Relaxed point defects in MoW3C4 (Fmm2)

Each is one defect in a periodic cell, named by the atoms that it adds and removes. Nearby atoms may have rearranged, and its site needn't be the most stable one. Unless it was free, the lattice is the bulk crystal's, which may come from another functional.

Cu in place of one W atom (C36CuMo9W26), relaxed in r2SCAN:
72
Lattice="0 -8.4941 5.0442 0 8.4941 5.0442 -8.7344 0 -5.0442" pbc="T T T"
W -7.277 0 -2.494
C -7.201 -1.462 -0.891
C -7.201 1.462 -0.891
C -7.289 -4.231 -0.841
C -4.364 -1.412 -0.84
C -4.364 1.412 -0.84
C -7.289 4.231 -0.841
Mo -5.825 -5.659 0.002
W -5.821 -2.829 -0.01
Mo -5.844 0 -0.014
W -2.911 0 -0.004
Mo 0 0 0.005
W -5.821 2.829 -0.01
Mo -5.825 5.659 0.002
C -5.823 -7.088 1.681
C -5.825 -4.251 1.685
C -2.909 -4.244 1.685
C -5.827 -1.411 1.683
C -2.911 -1.407 1.681
C 0 -1.414 1.686
C -5.827 1.411 1.683
C -2.911 1.407 1.681
C 0 1.414 1.686
C -2.909 4.244 1.685
C -5.825 4.251 1.685
C -5.823 7.088 1.681
W -7.268 -5.661 2.519
W -4.371 -5.663 2.523
W -1.446 -5.662 2.53
W -7.289 -2.832 2.53
W -4.364 -2.831 2.523
W -1.466 -2.833 2.519
W -7.3 0 2.518
W -4.375 0 2.523
W -1.457 0 2.55
W -7.289 2.832 2.53
W -4.364 2.831 2.523
W -1.466 2.833 2.519
W -7.268 5.661 2.519
W -4.371 5.663 2.523
W -1.446 5.662 2.53
C -1.457 -7.081 4.203
C -4.367 -4.247 4.195
C -1.446 -4.231 4.203
C -1.533 -1.462 4.153
C -7.277 -1.413 4.203
C -4.371 -1.412 4.204
C -7.277 1.413 4.203
C -4.371 1.412 4.204
C -1.533 1.462 4.153
C -4.367 4.247 4.195
C -1.446 4.231 4.203
C -1.457 7.081 4.203
Mo -2.909 -5.659 5.046
W 0 -5.651 5.041
W -2.914 -2.829 5.035
Mo 0 -2.769 5.045
W -5.823 0 5.04
Mo -2.89 0 5.03
Cu 0 0 5.035
W -2.914 2.829 5.035
Mo 0 2.769 5.045
Mo -2.909 5.659 5.046
W 0 5.651 5.041
C 0 -4.228 6.725
C -2.908 -1.411 6.728
C -2.908 1.411 6.728
C 0 4.228 6.725
C 0 -1.453 6.821
C 0 1.453 6.821
W -4.359 0 7.567
W -1.435 0 7.562

Cu in place of one Mo atom (C36CuMo8W27), relaxed in r2SCAN:
72
Lattice="0 -8.4941 5.0442 0 8.4941 5.0442 -8.7344 0 -5.0442" pbc="T T T"
C -8.731 -1.463 -3.275
C -8.731 1.468 -3.274
W -7.277 -2.83 -2.513
W -7.304 0.002 -2.523
W -7.277 2.834 -2.513
C -7.285 -4.259 -0.841
C -7.275 -1.411 -0.841
C -4.368 -1.41 -0.841
C -7.275 1.416 -0.841
C -4.367 1.413 -0.841
C -7.285 4.263 -0.841
W -8.731 -5.716 -0.002
Mo -8.731 -2.84 0.005
W -5.821 -2.833 -0.002
W -8.731 0.002 0.001
Mo -5.821 0.002 0.002
W -2.892 0.002 -0.02
Mo -8.731 2.844 0.006
W -5.822 2.837 -0.002
W -8.731 5.721 -0.002
C -5.827 -7.091 1.683
C -8.731 -4.271 1.683
C -2.905 -4.258 1.687
C -5.822 -4.232 1.687
C -8.731 -1.4 1.691
C -5.818 -1.415 1.683
C -2.9 -1.4 1.683
C -8.731 1.403 1.691
C -5.819 1.418 1.683
C -2.9 1.403 1.683
C -5.822 4.236 1.687
C -8.731 4.275 1.683
C -2.905 4.262 1.687
C -5.827 7.094 1.683
W -4.372 -5.661 2.523
W -1.451 -5.66 2.522
W -7.276 -2.83 2.522
W -4.356 -2.829 2.524
W -1.45 -2.83 2.531
W -7.263 0.002 2.545
W -4.364 0.002 2.522
W -1.423 0.002 2.521
W -7.276 2.834 2.523
W -4.356 2.833 2.523
W -1.45 2.834 2.53
W -4.372 5.664 2.524
C -1.521 -7.031 4.163
C -1.442 -4.26 4.203
C -4.364 -4.246 4.199
C -7.206 -1.459 4.162
C -4.36 -1.41 4.203
C -1.453 -1.412 4.204
C -4.36 1.413 4.203
C -1.453 1.416 4.204
C -7.205 1.462 4.163
C -4.364 4.249 4.199
C -1.443 4.263 4.203
C -1.522 7.034 4.163
Mo -2.908 -5.663 5.04
Mo -5.819 -2.827 5.041
W -2.906 -2.833 5.042
Cu -8.731 0.004 5.038
W -5.836 0.002 5.024
Mo -2.906 0.002 5.046
Mo -5.819 2.83 5.041
W -2.906 2.837 5.042
Mo -2.909 5.667 5.04
C -2.909 -1.415 6.727
C -2.908 1.418 6.727
W -1.452 -2.83 7.566
W -4.364 0.002 7.566
W -1.464 0.002 7.59

Cu in place of one C atom (C35CuMo9W27), relaxed in r2SCAN:
72
Lattice="0 -8.4941 5.0442 0 8.4941 5.0442 -8.7344 0 -5.0442" pbc="T T T"
C -8.714 1.422 -3.358
W -7.284 -0.069 -2.574
W -4.365 0.005 -2.513
C -7.276 -4.258 -0.859
C -7.277 -1.419 -0.847
C -4.334 -1.436 -0.845
C -4.346 1.421 -0.827
C -7.274 4.254 -0.847
Cu -7.275 1.418 -0.735
W -8.73 -5.667 -0.014
Mo -8.733 -2.849 -0.005
W -5.819 -2.846 -0.012
Mo -2.908 -2.829 0.006
Mo -5.72 -0.084 0.029
W -2.888 0.002 0.002
W -5.709 2.931 0.027
W -8.731 5.681 -0.012
C -5.837 -7.081 1.686
C -5.813 -4.228 1.669
C -2.916 -4.249 1.691
C -5.808 -1.439 1.697
C -2.9 -1.41 1.691
C -0.003 -1.431 1.669
C -5.794 1.426 1.664
C -2.896 1.413 1.694
C -5.809 4.267 1.699
C -2.9 4.255 1.692
C -5.815 7.075 1.672
W -4.373 -5.662 2.528
W -1.455 -5.663 2.53
W -7.267 -5.59 2.47
W -7.28 -2.819 2.53
W -4.353 -2.822 2.525
W -1.463 -2.837 2.525
W -7.269 0.008 2.499
W -4.36 0.004 2.53
W -1.443 0.003 2.528
W -7.281 2.827 2.499
W -4.349 2.832 2.532
W -1.451 2.83 2.532
W -7.271 5.655 2.53
W -4.363 5.659 2.527
C -1.446 -7.077 4.2
C -4.33 -4.219 4.197
C -1.451 -4.247 4.201
C -7.274 -1.4 4.185
C -4.365 -1.412 4.201
C -1.486 -1.44 4.198
C -7.275 1.418 4.181
C -4.37 1.418 4.2
C -1.47 1.414 4.217
C -4.365 4.249 4.202
C -1.482 4.272 4.199
C -1.451 7.08 4.202
Mo -5.818 -2.81 5.039
W -2.908 -2.829 5.045
Mo -8.731 0.007 5.035
W -5.82 0.009 5.03
Mo -5.82 2.828 5.035
W -2.928 2.833 5.046
Mo -2.885 -5.66 5.051
W -0.107 -0.095 5.071
Mo -2.931 0.001 5.051
Mo -0.096 2.919 5.073
C -0.001 -4.24 6.716
C -2.916 -1.42 6.736
C -0.007 -1.432 6.743
C -2.92 1.422 6.738
C -0.022 1.41 6.708
C -0.008 4.274 6.741
W -1.453 -2.824 7.571
W -1.467 0.003 7.576
